Relaxed structures: P-3m1 PtSe2(0001) on I4/mmm BaO2(001)

6 cells of PtSe2(0001) on 5 of BaO2(001), with [11-20] along [100]; the film is strained by +1.6% and −2.2% in the plane and +0.7% along its normal. The learned potential PET-MAD placed the film on the substrate, for up to three pairs of terminations. DFT then relaxed up to 6 Å on each side of the interface, with the rest of the substrate held and the rest of the film rigid, and the same atoms of each slab alone.

The interface (30 Ba, 60 O, 18 Pt and 36 Se atoms), relaxed in r2SCAN+rVV10:
144
Lattice="3.7904 0 0 0 18.9518 0 0 0 48" pbc="T T F"
O 3.787 3.781 6.729
O 3.787 7.572 6.729
O 3.787 11.362 6.729
O 3.787 15.152 6.729
O 3.787 18.943 6.729
Ba 1.89 1.881 7.488
Ba 1.89 5.672 7.488
Ba 1.89 9.462 7.488
Ba 1.89 13.252 7.488
Ba 1.89 17.043 7.488
O 3.784 3.783 8.223
O 3.784 7.573 8.223
O 3.784 11.364 8.223
O 3.784 15.154 8.223
O 3.784 18.944 8.223
O 1.892 1.896 10.126
O 1.892 5.687 10.126
O 1.892 9.477 10.126
O 1.892 13.268 10.126
O 1.892 17.058 10.126
Ba 3.787 3.784 10.868
Ba 3.787 7.574 10.868
Ba 3.787 11.365 10.868
Ba 3.787 15.155 10.868
Ba 3.787 18.945 10.868
O 1.895 1.895 11.605
O 1.895 5.686 11.605
O 1.895 9.476 11.605
O 1.895 13.266 11.605
O 1.895 17.057 11.605
O 0 0 13.522
O 0 3.79 13.522
O 0 7.581 13.522
O 0 11.371 13.522
O 0 15.161 13.522
Ba 1.895 1.895 14.267
Ba 1.895 5.686 14.267
Ba 1.895 9.476 14.267
Ba 1.895 13.266 14.267
Ba 1.895 17.057 14.267
O 0 0 15.012
O 0 3.79 15.012
O 0 7.581 15.012
O 0 11.371 15.012
O 0 15.161 15.012
O 1.895 1.895 16.928
O 1.895 5.686 16.928
O 1.895 9.476 16.928
O 1.895 13.266 16.928
O 1.895 17.057 16.928
Ba 0 0 17.673
Ba 0 3.79 17.673
Ba 0 7.581 17.673
Ba 0 11.371 17.673
Ba 0 15.161 17.673
O 1.895 1.895 18.418
O 1.895 5.686 18.418
O 1.895 9.476 18.418
O 1.895 13.266 18.418
O 1.895 17.057 18.418
O 0 0 20.334
O 0 3.79 20.334
O 0 7.581 20.334
O 0 11.371 20.334
O 0 15.161 20.334
Ba 1.895 1.894 21.081
Ba 1.894 5.687 21.081
Ba 1.895 9.476 21.084
Ba 1.895 13.266 21.083
Ba 1.896 17.056 21.082
O 0.002 0 21.814
O 3.789 3.788 21.812
O 0 7.58 21.814
O 0 11.371 21.815
O 0 15.165 21.814
O 1.894 1.89 23.732
O 1.878 5.678 23.724
O 1.919 9.474 23.732
O 1.87 13.277 23.723
O 1.914 17.065 23.736
Ba 0.009 0.001 24.473
Ba 3.787 3.789 24.456
Ba 3.784 7.579 24.478
Ba 0.002 11.373 24.479
Ba 0.001 15.166 24.47
O 1.902 1.903 25.216
O 1.887 5.687 25.21
O 1.893 9.476 25.22
O 1.901 13.262 25.211
O 1.903 17.059 25.222
Se 2.701 0.202 27.88
Se 0.801 3.405 27.905
Se 0.795 15.953 27.947
Se 2.714 6.572 27.983
Se 0.792 9.689 28.044
Se 2.709 12.804 28.032
Pt 2.701 2.343 29.194
Pt 0.8 18.127 29.203
Pt 0.81 5.507 29.27
Pt 2.7 14.964 29.296
Pt 2.698 8.661 29.356
Pt 0.805 11.81 29.37
Se 0.799 1.309 30.487
Se 2.709 4.447 30.54
Se 2.701 17.129 30.528
Se 0.802 7.606 30.629
Se 0.801 13.968 30.622
Se 2.7 10.786 30.672
Se 2.699 0.31 33.362
Se 0.804 3.469 33.362
Se 2.699 6.628 33.362
Se 0.804 9.786 33.362
Se 2.699 12.945 33.362
Se 0.804 16.103 33.362
Pt 2.699 2.439 34.674
Pt 0.803 5.597 34.674
Pt 2.699 8.756 34.674
Pt 0.803 11.915 34.674
Pt 2.699 15.073 34.674
Pt 0.803 18.232 34.674
Se 0.804 1.407 35.986
Se 2.7 4.566 35.986
Se 0.804 7.725 35.986
Se 2.7 10.883 35.986
Se 0.804 14.042 35.986
Se 2.7 17.2 35.986
Se 2.7 0.424 38.703
Se 0.805 3.582 38.703
Se 2.7 6.741 38.703
Se 0.805 9.9 38.703
Se 2.7 13.058 38.703
Se 0.805 16.217 38.703
Pt 2.7 2.555 39.997
Pt 0.805 5.714 39.997
Pt 2.7 8.873 39.997
Pt 0.805 12.031 39.997
Pt 2.7 15.19 39.997
Pt 0.805 18.349 39.997
Se 0.805 1.526 41.315
Se 2.7 4.685 41.315
Se 0.805 7.843 41.315
Se 2.7 11.002 41.315
Se 0.805 14.161 41.315
Se 2.7 17.319 41.315

The strained slab of P-3m1 PtSe2(0001) alone (18 Pt and 36 Se atoms), relaxed in r2SCAN+rVV10:
54
Lattice="3.7904 0 0 0 18.9518 0 0 0 26.88" pbc="T T F"
Se 2.703 0.205 6.805
Se 0.807 3.365 6.806
Se 2.701 6.523 6.806
Se 0.808 9.682 6.806
Se 2.702 12.841 6.806
Se 0.808 15.999 6.805
Pt 2.703 2.336 8.121
Pt 0.807 5.495 8.121
Pt 2.703 8.653 8.122
Pt 0.808 11.812 8.122
Pt 2.704 14.971 8.122
Pt 0.808 18.129 8.122
Se 0.806 1.31 9.416
Se 2.702 4.469 9.415
Se 0.807 7.628 9.416
Se 2.701 10.786 9.415
Se 0.807 13.945 9.415
Se 2.702 17.104 9.416
Se 2.7 0.341 12.121
Se 0.805 3.5 12.121
Se 2.7 6.659 12.121
Se 0.805 9.817 12.121
Se 2.7 12.976 12.121
Se 0.805 16.135 12.121
Pt 2.7 2.47 13.434
Pt 0.804 5.629 13.434
Pt 2.7 8.787 13.434
Pt 0.804 11.946 13.434
Pt 2.7 15.104 13.434
Pt 0.804 18.263 13.434
Se 0.805 1.438 14.746
Se 2.701 4.597 14.746
Se 0.805 7.756 14.746
Se 2.701 10.914 14.746
Se 0.805 14.073 14.746
Se 2.701 17.232 14.746
Se 2.701 0.455 17.462
Se 0.806 3.614 17.462
Se 2.701 6.772 17.462
Se 0.806 9.931 17.462
Se 2.701 13.089 17.462
Se 0.806 16.248 17.462
Pt 2.701 2.587 18.757
Pt 0.806 5.745 18.757
Pt 2.701 8.904 18.757
Pt 0.806 12.062 18.757
Pt 2.701 15.221 18.757
Pt 0.806 18.38 18.757
Se 0.806 1.557 20.075
Se 2.701 4.716 20.075
Se 0.806 7.874 20.075
Se 2.701 11.033 20.075
Se 0.806 14.192 20.075
Se 2.701 17.35 20.075
